Relaxed structures from a DFT study of Zr(NMe2)4 adsorbed on β-Si3N4(0001) with 6.0 F and 6.0 NH per nm²

They can include metastable forms and reference structures, such as a clean host or a free molecule. Learned potentials proposed many of the starting structures, and made any amorphous part.

A slab (C8F9H51N64Si45Zr), relaxed in r2SCAN+rVV10 with the first 60 atoms held:
178
Lattice="13.1581 0 0 -6.5791 11.3953 0 0 0 32" pbc="T T F"
H 10.907 0.976 5
H 6.859 1.361 5
H 1.971 1.461 5
H 4.328 4.775 5
H 0.28 5.159 5
H 8.55 5.26 5
H -2.251 8.573 5
H 6.859 8.957 5
H 1.971 9.058 5
H 4.546 1.866 5.36
H -0.657 2.727 5.36
H 9.268 3.005 5.359
H -2.033 5.664 5.36
H 5.922 6.525 5.36
H 2.689 6.803 5.359
H 4.546 9.463 5.36
H -0.657 10.323 5.36
H -3.89 10.602 5.359
N 8.772 0 6.197
Si 10.487 0.212 6.197
Si 7.731 1.379 6.197
Si 1.52 2.207 6.197
N -0.203 2.392 6.197
N 4.609 2.426 6.197
N 8.752 2.779 6.197
N 2.193 3.798 6.197
Si 3.908 4.011 6.197
Si 1.152 5.177 6.197
Si 8.099 6.006 6.197
N -1.97 6.225 6.197
N 6.376 6.191 6.197
N 2.173 6.577 6.197
N -4.386 7.597 6.197
Si -2.672 7.809 6.197
Si 7.731 8.975 6.197
Si 1.52 9.804 6.197
N -0.203 9.989 6.197
N 4.609 10.023 6.197
N -4.406 10.375 6.197
N 4.386 0 7.649
N 10.985 1.02 7.649
N 1.97 1.372 7.649
N 6.782 1.406 7.649
Si 5.059 1.591 7.649
Si -1.152 2.42 7.649
Si 9.251 3.586 7.649
N -2.193 3.799 7.649
N 4.406 4.818 7.649
N 0.203 5.205 7.649
N 8.549 5.171 7.649
Si -1.52 5.389 7.649
Si 5.427 6.218 7.649
Si 2.672 7.384 7.649
N 4.386 7.597 7.649
N -2.173 8.617 7.649
N 1.97 8.969 7.649
N 6.782 9.003 7.649
Si 5.059 9.188 7.649
Si -1.152 10.017 7.649
Si -3.908 11.183 7.649
N 8.772 -0.001 9.109
Si 10.49 0.199 9.092
Si 7.741 1.387 9.091
Si 1.512 2.216 9.089
N -0.216 2.387 9.103
N 4.623 2.417 9.103
N 8.758 2.795 9.105
N 2.196 3.802 9.106
Si 3.913 4.002 9.094
Si 1.161 5.188 9.092
Si 8.09 6.012 9.092
N -1.956 6.213 9.104
N 6.362 6.185 9.1
N 2.172 6.596 9.102
N -4.383 7.599 9.108
Si -2.663 7.802 9.116
Si 7.739 8.98 9.091
Si 1.504 9.806 9.092
N -0.223 9.98 9.104
N 4.619 10.013 9.099
N -4.403 10.39 9.102
N 10.965 1.013 10.542
N 2.001 1.407 10.534
N 6.799 1.38 10.538
N 4.383 4.822 10.541
N 0.222 5.177 10.542
N 8.562 5.199 10.541
N 1.979 8.993 10.542
N 6.787 8.976 10.532
Si 5.082 1.583 10.562
Si -1.16 2.401 10.568
Si 9.243 3.609 10.57
Si -1.5 5.381 10.564
Si 5.419 6.212 10.566
Si 2.665 7.402 10.569
N 4.382 7.596 10.634
N -2.199 8.606 10.581
Si 5.07 9.182 10.563
Si -1.174 9.993 10.569
Si -3.911 11.206 10.559
N 4.387 -0.001 10.658
N 10.967 3.79 10.665
N -0.133 2.36 11.943
N 4.612 2.481 11.94
N 8.693 2.751 11.948
N 6.43 6.186 11.947
N -1.983 6.265 11.936
N -0.142 10.001 11.934
N 4.59 10.067 11.948
N -4.476 10.363 11.931
Si 10.477 0.212 11.983
Si 7.735 1.358 11.98
Si 1.553 2.227 11.976
Si 3.905 4.016 11.981
Si 1.168 5.157 11.98
Si 8.116 6.04 11.978
N 2.13 6.547 11.956
Si 7.729 8.964 11.968
Si 1.54 9.831 11.976
N 8.781 0.009 12.145
N 2.209 3.802 12.145
N -4.391 7.617 12.136
Si -2.67 7.818 12.082
H 4.644 1.959 12.806
H -0.597 2.626 12.802
H 9.151 3.025 12.808
H -1.958 5.723 12.79
H 5.953 6.545 12.771
H 2.699 6.773 12.769
H 4.491 9.458 12.759
H -0.604 10.326 12.774
H -4.14 10.736 12.808
F 10.945 1.064 13.254
F 6.779 1.334 13.262
F 2.044 1.405 13.26
F 4.391 4.805 13.279
F 0.202 5.117 13.256
F 8.618 5.209 13.252
F 1.994 9.02 13.272
F 6.803 8.995 13.273
H -0.221 7.657 13.425
N -2.167 8.457 13.59
F 4.347 7.623 13.684
C -0.878 8.102 14.166
H -4.058 9.093 14.277
H -0.368 8.981 14.581
C -3.008 9.128 14.559
H -2.718 10.18 14.707
H -1.01 7.383 14.987
H 8.063 6.636 15.138
H 3.806 11.094 15.245
H 3.276 5.085 15.306
H 1.557 5.465 15.433
H -2.927 8.632 15.534
H 2.825 9.647 15.492
H 6.87 4.493 15.565
H 7.268 8.146 15.584
Zr 4.565 7.611 15.666
C 7.43 7.107 15.901
C 2.509 5.482 15.981
C 3.584 10.291 15.959
N 6.162 6.417 16.06
H 6.152 11.114 16.082
N 4.774 9.529 16.305
C 6.324 5.014 16.363
N 2.849 6.822 16.422
H 5.35 4.533 16.476
H 0.86 7.472 16.719
H 2.422 4.785 16.827
H 7.999 7.139 16.842
C 5.831 10.367 16.822
H 3.118 10.745 16.846
H 6.698 9.766 17.099
H 6.881 4.867 17.299
C 1.819 7.402 17.254
H 2.103 8.405 17.577
H 5.503 10.911 17.718
H 1.646 6.796 18.154

A slab (C8F9H51N64Si45Zr), relaxed in r2SCAN+rVV10 with the first 60 atoms held:
178
Lattice="13.1581 0 0 -6.5791 11.3953 0 0 0 32" pbc="T T F"
H 10.907 0.976 5
H 6.859 1.361 5
H 1.971 1.461 5
H 4.328 4.775 5
H 0.28 5.159 5
H 8.55 5.26 5
H -2.251 8.573 5
H 6.859 8.957 5
H 1.971 9.058 5
H 4.546 1.866 5.36
H -0.657 2.727 5.36
H 9.268 3.005 5.359
H -2.033 5.664 5.36
H 5.922 6.525 5.36
H 2.689 6.803 5.359
H 4.546 9.463 5.36
H -0.657 10.323 5.36
H -3.89 10.602 5.359
N 8.772 0 6.197
Si 10.487 0.212 6.197
Si 7.731 1.379 6.197
Si 1.52 2.207 6.197
N -0.203 2.392 6.197
N 4.609 2.426 6.197
N 8.752 2.779 6.197
N 2.193 3.798 6.197
Si 3.908 4.011 6.197
Si 1.152 5.177 6.197
Si 8.099 6.006 6.197
N -1.97 6.225 6.197
N 6.376 6.191 6.197
N 2.173 6.577 6.197
N -4.386 7.597 6.197
Si -2.672 7.809 6.197
Si 7.731 8.975 6.197
Si 1.52 9.804 6.197
N -0.203 9.989 6.197
N 4.609 10.023 6.197
N -4.406 10.375 6.197
N 4.386 0 7.649
N 10.985 1.02 7.649
N 1.97 1.372 7.649
N 6.782 1.406 7.649
Si 5.059 1.591 7.649
Si -1.152 2.42 7.649
Si 9.251 3.586 7.649
N -2.193 3.799 7.649
N 4.406 4.818 7.649
N 0.203 5.205 7.649
N 8.549 5.171 7.649
Si -1.52 5.389 7.649
Si 5.427 6.218 7.649
Si 2.672 7.384 7.649
N 4.386 7.597 7.649
N -2.173 8.617 7.649
N 1.97 8.969 7.649
N 6.782 9.003 7.649
Si 5.059 9.188 7.649
Si -1.152 10.017 7.649
Si -3.908 11.183 7.649
N 8.776 0 9.103
Si 10.493 0.2 9.092
Si 7.743 1.385 9.089
Si 1.512 2.218 9.09
N -0.219 2.392 9.104
N 4.622 2.416 9.098
N 8.756 2.797 9.107
N 2.197 3.804 9.107
Si 3.919 4.006 9.118
Si 1.163 5.186 9.091
Si 8.08 6.007 9.094
N -1.964 6.21 9.105
N 6.355 6.182 9.105
N 2.177 6.593 9.102
N 8.767 7.596 9.11
Si -2.673 7.795 9.09
Si 7.737 8.984 9.092
Si 1.513 9.808 9.091
N -0.215 9.98 9.1
N 4.627 10.014 9.102
N -4.404 10.39 9.101
N 10.96 1.018 10.54
N 1.99 1.399 10.532
N 6.796 1.367 10.531
N 0.216 5.189 10.536
N 8.556 5.198 10.548
N -2.204 8.617 10.534
N 1.99 8.994 10.537
N 6.797 8.992 10.547
Si 5.077 1.576 10.551
Si -1.16 2.403 10.573
Si 9.239 3.606 10.575
N 4.392 4.805 10.585
Si -1.501 5.387 10.571
Si 5.408 6.2 10.576
Si 2.67 7.402 10.566
N 4.387 7.6 10.644
Si 5.074 9.185 10.57
Si -1.162 9.997 10.559
Si -3.909 11.208 10.557
N -2.191 11.384 10.646
N 10.963 3.797 10.682
N -0.135 2.355 11.945
N 4.592 2.449 11.92
N 6.433 6.222 11.946
N -1.97 6.294 11.949
N -0.149 9.955 11.938
N -4.448 10.355 11.943
Si 10.466 0.214 11.979
Si 7.727 1.341 11.974
Si 1.557 2.233 11.974
N 8.675 2.746 11.95
Si 1.164 5.165 11.972
Si 8.112 6.039 11.983
N 2.13 6.555 11.95
Si -2.683 7.826 11.981
Si 7.753 8.967 11.97
Si 1.536 9.811 11.98
N 4.601 10.076 11.956
N 2.192 3.811 12.12
Si 3.913 4.004 12.079
N -4.377 7.611 12.143
N 2.193 11.389 12.134
H 4.642 1.919 12.781
H -0.589 2.66 12.797
H 9.166 2.986 12.802
H -1.954 5.764 12.811
H 5.942 6.599 12.756
H 2.673 6.795 12.776
H 4.465 9.467 12.761
H -0.615 10.204 12.801
H -3.968 10.621 12.793
F 10.901 1.099 13.235
F 0.195 5.14 13.247
F 6.772 1.312 13.255
F 2.06 1.415 13.253
F 8.624 5.221 13.26
F -2.222 8.669 13.257
F 2.006 9.009 13.273
F 6.843 8.991 13.302
H 6.36 3.91 13.361
N 4.386 4.609 13.603
F 4.613 7.743 13.868
C 5.707 4.317 14.128
H 2.482 5.207 14.322
H -0.277 0.684 14.505
H 6.182 5.221 14.528
C 3.476 4.953 14.681
H -5.711 10.777 14.792
H 5.646 3.586 14.947
H -3.865 7.391 15.116
H 3.86 5.81 15.244
C -6.528 11.34 15.244
H -4.467 9.045 15.255
H 3.361 4.112 15.381
Zr 5.562 8.426 15.508
H 10.683 0.622 15.642
H 2.69 8.45 15.578
N 5.542 10.468 15.646
C -4.448 8.072 15.75
H 7.976 5.541 16.02
N 7.371 7.571 15.971
H 0.461 0.489 16.107
C 4.489 11.226 16.299
C 7.407 6.269 16.616
H 2.259 7.062 16.579
C 2.806 8.017 16.576
H 3.655 10.58 16.575
H -3.903 8.193 16.698
H 6.4 5.865 16.752
N 4.207 7.827 16.908
H 11.437 0.312 17.217
H 2.308 8.685 17.294
H 7.878 6.328 17.608
H 3.938 6.199 18.232
C 4.377 7.209 18.203
H 5.434 7.128 18.461
H 3.886 7.798 18.99
